Relaxed structures: amorphous Zn39Ge28W20Ga13 oxide

A learned potential made each cell by melting and quenching, and DFT then relaxed it at 0 K.

A cell of the glass, with its volume free (Ga4Ge10O61W7Zn14), relaxed in r2SCAN+rVV10:
96
Lattice="10.8523 0 0 0 10.8523 0 0 0 10.8523" pbc="T T T"
O 1.655 0.575 0.105
Zn 0.517 7.582 0.222
Ga 10.56 10.806 0.239
O 4.995 6.823 0.312
O 7.626 7.842 0.37
Zn 2.246 4.924 0.493
O 10.359 1.909 0.643
O 2.232 6.788 0.643
O 8.751 10.245 0.65
Zn 4.1 2.326 0.809
O 2.318 3.013 0.843
O 9.082 5.332 1.115
W 3.665 7.843 1.512
W 6.754 4.354 1.583
Zn 8.028 1.161 1.836
O 3.887 0.666 1.931
O 5.196 3.53 1.903
O 10.549 7.617 2.043
Ga 6.773 7.693 1.977
O 5.227 8.676 2.029
O 0.301 10.085 1.993
Zn 1.988 0.233 2.118
O 7.935 3.084 2.07
Zn 9.356 9.26 2.297
O 0.611 4.624 2.489
O 6.703 5.92 2.503
O 2.606 8.985 2.499
Ga 10.058 5.902 2.612
O 3.709 6.51 2.73
O 6.496 0.497 3.023
O 1.405 1.742 3.169
Ga 0.931 8.634 3.228
O 7.737 8.648 3.295
O 8.967 0.175 3.405
Ge 4.781 0.54 3.385
W 0.943 3.334 3.746
O 9.083 5.817 4.106
Ge 7.542 10.268 4.053
O 4.349 2.008 4.304
Zn 3.497 5.562 4.324
O 0.926 7.119 4.272
O 4.711 10.133 4.571
O 10.311 3.152 4.674
O 2.319 3.988 4.669
O 1.262 9.805 4.732
O 5.148 4.722 4.995
O 6.797 2.498 5.612
W 5.12 3.059 5.578
Zn 8.715 2.948 5.745
O 7.136 10.187 5.747
Ge 9.346 5.932 5.819
O 2.977 6.384 5.984
Ge 1.292 6.85 5.965
O 2.375 0.972 6.221
Ge 5.27 9.934 6.274
O 0.16 5.579 6.399
W 1.822 10.158 6.397
O 8.262 4.732 6.462
O 9.174 7.536 6.508
O 3.486 9.276 6.501
O 5.791 8.333 6.846
O 4.233 2.954 7.123
Zn 4.119 7.432 7.07
O 1.117 8.228 7.091
Zn 7.663 8.512 7.055
O 0.162 10.601 7.202
O 9.507 2.239 7.272
O 5.333 0.353 7.527
Ge 10.573 1.221 8.057
Zn 3.042 1.702 8.082
Zn 7.508 4.318 8.18
Zn 10.328 8.023 8.206
O 6.815 2.42 8.393
O 6.086 5.604 8.356
O 2.568 10.597 8.428
O 8.64 8.878 8.729
O 3.665 6.81 8.812
O 1.146 2.124 8.853
W 6.03 1.067 9.229
O 9.698 0.61 9.447
O 8.888 4.006 9.477
W 4.848 5.791 9.658
O 10.311 6.677 9.714
O 6.453 10.113 9.653
O 4.393 1.562 9.827
Ge 2.201 9.988 9.983
O 3.854 4.379 10.078
O 0.557 9.254 10.069
Zn 8.773 2.231 10.161
Ge 7.88 9.252 10.245
O 0.56 4.288 10.443
Ge 9.841 5.136 10.383
Ge 0.98 2.499 10.666
O 6.547 4.656 10.707
O 7.035 1.5 10.781
O 3.394 9.077 10.823

A cell of the glass, with its volume free (Ga6Ge10O64W7Zn14), relaxed in r2SCAN+rVV10:
101
Lattice="11.157 0 0 0 11.157 0 0 0 11.157" pbc="T T T"
Zn 1.275 4.057 0.075
O 9.695 7.702 0.152
Zn 6.725 10.174 0.255
O 2.793 5.11 0.437
O 2.94 0.305 0.481
O 5.963 8.22 0.62
O 6.357 0.931 1.029
Ge 2.475 6.715 1.022
O 10.827 3.944 1.196
O 5.531 5.319 1.31
O 9.477 1.834 1.494
Zn 6.241 3.291 1.491
Zn 4.459 0.78 1.6
Zn 8.71 8.331 1.675
W 5.891 7.013 1.919
O 0.946 6.53 1.971
Zn 7.993 0.744 2.063
O 3.739 7.226 2.143
O 7.777 9.944 2.074
O 7.638 6.787 2.193
O 4.724 2.534 2.481
W 9.829 3.531 2.575
O 8 3.792 2.569
O 4.51 10.427 2.918
O 10.102 8.201 3.009
O 2.655 4.581 3.171
Zn 6.255 9.774 3.163
O 10.237 5.227 3.33
W 11.144 6.903 3.482
O 5.65 7.939 3.548
Zn 3.696 8.567 3.565
O 2.563 1.786 3.686
O 10.687 2.488 3.78
O 7.868 1.507 3.886
W 3.712 3.439 3.882
O 0.867 10.711 3.925
Zn 6.833 3.232 4.149
O 1.467 7.921 4.111
O 5.274 4.328 4.17
Zn 3.537 0.182 4.312
Ga 0.871 1.323 4.349
Ge 1.343 9.461 5.048
O 4.774 1.354 5.244
O 3.086 9.633 5.175
O 9.594 10.737 5.19
O 10.613 6.833 5.302
Ge 8.434 0.87 5.404
O 3.158 3.521 5.704
O 0.575 4.426 5.712
O 8.845 4.619 5.72
O 6.763 2.756 6.07
O 7.075 0.062 6.164
O 1.058 1.604 6.163
Ge 10.349 5.38 6.212
Ge 1.606 3.214 6.451
O 8.62 8.401 6.501
O 0.35 9.263 6.484
O 9.209 1.957 6.598
Ge 9.798 9.687 6.591
W 5.608 1.172 6.809
Ge 8.194 3.402 6.838
O 6.133 6.855 7.169
O 4.76 10.839 7.461
Ge 7.41 7.842 7.689
O 4.814 2.432 7.788
O 10.617 5.622 7.922
O 2.321 6.921 7.944
O 1.834 3.778 8.124
Zn 4.443 6.583 8.071
O 9.623 10.61 8.119
O 7.944 4.218 8.287
O 6.941 1.191 8.545
Ga 1.305 5.543 8.454
O 6.842 9.29 8.536
Ge 5.149 9.742 8.834
O 2.636 1.45 8.908
Ga 3.568 3.2 8.935
O 8.547 7.141 8.886
O 4.108 8.38 8.921
Ge 8.425 0.429 9.054
O 4.135 4.986 9.051
O 0.02 8.043 9.209
Ga 2.118 8.248 9.262
O 1.978 10.106 9.283
O 9.259 1.948 9.711
Ga 8.266 3.616 9.947
W 10.004 6.618 9.891
Zn 10.268 9.568 9.995
W 1.919 0.492 10.221
O 0.545 5.656 10.155
O 5.273 10.769 10.219
Zn 5.744 1.629 10.31
O 9.224 5.086 10.517
O 8.498 10.554 10.484
O 4.166 2.75 10.636
O 0.078 11.063 10.732
O 0.952 2.207 10.789
O 6.764 3.32 10.835
Zn 4.626 4.655 10.89
Ga 10.424 1.526 11.131
O 2.203 7.992 11.077

A cell of the glass, with its volume free (Ga4Ge10O61W7Zn14), relaxed in r2SCAN+rVV10:
96
Lattice="11.0399 0 0 0 11.0399 0 0 0 11.0399" pbc="T T T"
O 9.674 1.942 0.144
Ge 2.294 9.098 0.122
O 4.225 1.08 0.215
O 1.248 7.762 0.391
Zn 4.849 9.988 0.601
Ga 5.972 1.429 0.814
O 8.566 5.653 0.801
O 3.336 5.998 0.835
Ge 1.421 6.088 0.848
O 6.641 10.727 1.2
O 2.828 10.035 1.494
O 8.23 8.523 1.659
Zn 2.916 1.01 1.752
O 0.834 1.186 1.825
W 10.213 1.756 1.858
Ge 8.895 6.923 1.868
O 6.003 2.554 2.227
O 10.627 6.992 2.209
O 5.317 8.606 2.21
O 1.545 5.324 2.405
Ge 6.865 9.388 2.369
O 10.094 3.359 2.587
Zn 3.415 4.789 2.739
O 5.281 5.347 2.66
O 9.129 0.649 2.763
O 2.83 2.765 2.815
O 4.483 0.31 2.981
O 2.174 7.947 3.22
Zn 3.74 9.39 3.209
O 8.181 6.277 3.4
Zn 0.208 4.575 3.523
Ge 5.485 1.597 3.616
W 0.515 7.633 3.797
W 6.527 5.664 3.886
O 10.433 8.997 3.921
O 7.197 9.745 4.089
Ga 8.239 0.273 4.425
O 6.877 1.427 4.626
W 2.435 2.445 4.602
O 2.931 4.623 4.641
O 2.06 0.765 4.67
O 4.455 2.391 4.835
O 0.69 3.153 4.797
O 0.096 6.127 4.754
O 6.734 4.261 4.88
O 5.927 6.912 5.021
O 4.027 9.354 5.15
O 9.543 0.241 5.625
O 1.196 8.488 5.565
Zn 5.964 9.346 5.7
Zn 10.474 9.59 5.851
Ge 2.852 8.479 6.101
Ge 3.052 5.09 6.299
O 3.496 6.849 6.284
Zn 5.466 3 6.366
Zn 0.046 4.082 6.391
O 9.13 8.186 6.427
O 2.746 2.847 6.51
O 6.66 10.89 6.836
O 4.7 4.774 6.927
Ga 5.504 6.507 6.869
O 9.487 5.032 6.961
O 7.28 2.805 7.12
O 1.546 5.039 7.185
Zn 9.928 0.924 7.347
O 5.64 8.261 7.334
O 7.167 5.879 7.525
O 0.078 2.47 7.629
Ge 7.927 4.311 7.599
W 9.532 6.93 7.604
O 0.01 10.323 7.608
O 2.788 9.114 7.783
Ge 1.809 2.302 7.923
O 0.167 7.136 7.952
O 5.099 1.809 8.109
O 2.435 0.698 8.19
W 6.559 0.736 8.36
Ge 1.534 10.249 8.381
O 8.471 1.028 8.652
Zn 4.682 8.937 8.766
Zn 1.65 5.142 9.075
O 3.495 6.131 9.058
O 8.795 7.333 9.163
O 2.415 3.217 9.265
O 8.377 4.157 9.324
O 5.868 10.481 9.37
Zn 4.062 2.322 9.773
Ga 8.457 2.425 9.939
O 1.338 10.1 10.103
Zn 7.855 5.984 10.163
O 6.748 1.878 10.262
O 4.898 4.067 10.412
O 6.033 6.678 10.359
W 4.499 5.778 10.468
O 3.896 8.692 10.483
O 0.701 5.154 10.659

A cell of the glass, with its volume free (Ga6Ge10O64W7Zn14), relaxed in r2SCAN+rVV10:
101
Lattice="10.9942 0 0 0 10.9942 0 0 0 10.9942" pbc="T T T"
Ge 9.649 6.597 0.123
O 3.275 10.36 0.108
O 5.745 2.914 0.242
O 2.586 7.603 0.185
O 3.205 1.802 0.538
W 4.057 3.426 0.578
W 6.242 6.498 0.573
O 8.602 3.525 0.921
Zn 1.163 8.774 0.934
O 4.824 5.418 1.139
O 0.969 10.814 1.109
Ge 9.583 2.107 1.351
O 5.536 0.144 1.466
O 5.178 8.217 1.53
Ge 2.722 0.328 1.551
Zn 6.592 1.808 1.675
O 9.893 6.077 1.87
O 2.916 4.033 1.988
O 0.048 2.541 2.126
O 7.197 6.508 2.174
O 8.365 1.299 2.334
Zn 8.259 4.838 2.413
O 4.929 2.545 2.536
W 5.588 9.72 2.511
Zn 3.482 5.82 2.619
O 7.286 9.228 2.647
O 3.384 10.08 2.689
O 0.604 8.326 2.759
O 2.411 1.539 2.967
Ge 10.763 6.876 3.243
O 7.308 3.783 3.62
W 3.646 2.834 3.742
O 1.133 5.848 3.749
O 6.228 0.385 3.823
Ga 0.585 2.092 3.792
O 3.452 7.294 3.824
Zn 2.252 8.894 3.764
Zn 7.673 7.673 3.874
Zn 8.257 2.216 4.134
O 4.11 4.566 4.204
O 9.478 6.964 4.432
O 5.234 9.255 4.426
O 0.549 0.467 4.605
O 10.039 2.95 4.626
O 1.803 3.321 4.636
Zn 6.053 4.638 4.775
O 6.196 6.629 4.814
Ge 4.763 7.608 4.946
O 4.223 1.938 5.133
Ge 1.514 4.964 5.214
O 7.735 9.148 5.35
W 6.834 10.672 5.348
O 1.751 9.083 5.639
O 8.107 0.952 5.684
Ge 1.111 10.724 6.036
O 0.082 5.028 6.236
Ge 9.993 3.588 6.27
O 8.605 4.699 6.366
O 2.706 5.468 6.374
Zn 9.502 6.547 6.385
O 5.926 3.812 6.508
O 4.241 7.849 6.604
O 5.608 10.882 6.658
O 2.606 0.043 6.985
Zn 4.142 1.501 7.003
O 10.687 10.488 7.075
Ga 2.974 9.09 7.243
Zn 9.254 0.895 7.455
O 10.341 2.435 7.462
Ge 7.159 4.484 7.489
O 2.991 3.002 7.606
O 9.673 7.728 7.846
O 7.163 6.184 7.924
Zn 5.497 7.249 8.049
W 3.025 4.7 8.102
O 6.664 8.859 8.069
O 4.537 5.549 8.304
Ga 10.808 9.077 8.29
O 1.565 8.384 8.362
O 7.722 0.354 8.453
O 7.737 3.313 8.658
O 4.068 9.55 8.735
W 6.165 10.523 8.749
O 4.805 0.995 8.823
O 1.581 5.485 8.904
Zn 8.055 7.692 8.891
O 1.533 0.89 9.407
Ga 3.226 0.2 9.45
Ga 1.58 7.104 9.75
O 10.428 9.95 9.853
O 3.426 4.043 10.038
O 9.729 5.257 10.026
O 5.506 7.378 10.136
Ga 8.381 4.033 10.155
O 6.234 10.076 10.408
Ge 0.28 0.34 10.463
O 9.976 1.497 10.748
O 6.945 5.155 10.677
O 0.044 7.562 10.74
Zn 4.161 8.69 10.714
O 8.133 7.483 10.862

A cell of the glass, with its volume free (Ga4Ge10O61W7Zn14), relaxed in r2SCAN+rVV10:
96
Lattice="10.8601 0 0 0 10.8601 0 0 0 10.8601" pbc="T T T"
Ga 2.798 0.337 0.157
O 1.021 3.712 0.287
Zn 10.523 5.243 0.315
O 6.668 0.64 0.454
Zn 2.994 6.159 0.524
O 5.32 5.682 0.626
O 5.584 2.867 1.131
O 5.997 8.551 1.141
O 1.859 10.044 1.245
O 3.073 1.759 1.349
O 1.041 6.369 1.383
O 3.196 4.486 1.526
O 7.416 4.842 1.507
O 0.41 1.653 1.801
W 1.697 2.907 1.75
Ge 4.927 4.337 1.761
O 9.977 4.47 2.102
O 3.268 7.423 2.166
Zn 6.342 1.58 2.333
Ga 4.814 8.34 2.52
O 8.036 2.622 2.945
W 8.443 4.339 2.906
Ge 2.252 10.08 2.913
W 1.56 6.892 3.037
O 4.012 9.923 3.156
O 1.519 3.611 3.374
O 5.443 4.676 3.428
O 6.706 10.842 3.373
O 1.279 8.676 3.533
O 7.967 6.164 3.727
O 0.117 6.316 3.897
O 1.867 0.53 4.03
O 5.188 2.122 4.032
O 9.893 0.012 4.057
O 5.363 7.514 4.128
O 2.629 6.072 4.345
Zn 5.014 0.214 4.433
Ga 8.142 0.373 4.383
Ge 6.568 6.395 4.768
Ge 0.358 0.697 4.926
O 9.057 4.282 4.854
Ge 5.202 3.605 4.973
Zn 1.902 4.265 5.056
Zn 9.516 6.266 5.123
Zn 3.785 7.219 5.336
O 0.036 2.351 5.382
O 9.956 8.252 5.418
O 7.939 1.826 5.581
O 2.86 8.929 5.625
O 3.614 3.821 5.737
O 6.104 5.027 5.763
Ge 9.285 2.885 5.901
Zn 0.927 8.776 5.882
O 7.717 10.221 5.945
O 7.3 7.451 6.071
Ge 8.548 8.755 6.257
O 4.921 10.676 6.362
O 0.642 10.688 6.484
O 5.475 2.636 6.696
O 1.061 4.643 6.709
Zn 6.54 0.855 6.937
Ge 3.879 9.417 6.995
O 9.498 6.028 7.104
O 4.609 7.754 7.159
O 2.388 2.011 7.312
O 1.173 7.462 7.397
W 3.896 2.992 7.647
O 9.389 3.073 7.635
W 0.302 5.9 7.701
Zn 6.573 7.96 7.941
Ga 1.565 0.486 8.002
O 8.576 8.613 8.018
O 3.727 4.641 8.313
O 2.754 9.886 8.276
O 9.755 0.353 8.683
O 7.155 1.385 8.662
Zn 4.264 6.453 8.688
Ge 8.8 1.898 8.847
O 5.942 9.51 8.933
O 4.433 2.102 9.097
O 6.236 6.572 9.222
Zn 1.712 8.379 9.348
Ge 9.366 9.575 9.329
O 0.409 5.579 9.419
O 6.944 3.967 9.7
O 1.497 0.878 9.804
O 10.846 8.872 9.765
O 3.057 7.23 9.881
Zn 6.056 2.198 10.187
O 9.25 2.521 10.385
W 7.022 5.506 10.505
O 8.078 9.473 10.501
O 8.735 5.993 10.551
Zn 0.007 1.687 10.739
W 6.171 9.87 10.709
O 4.394 10.374 10.795
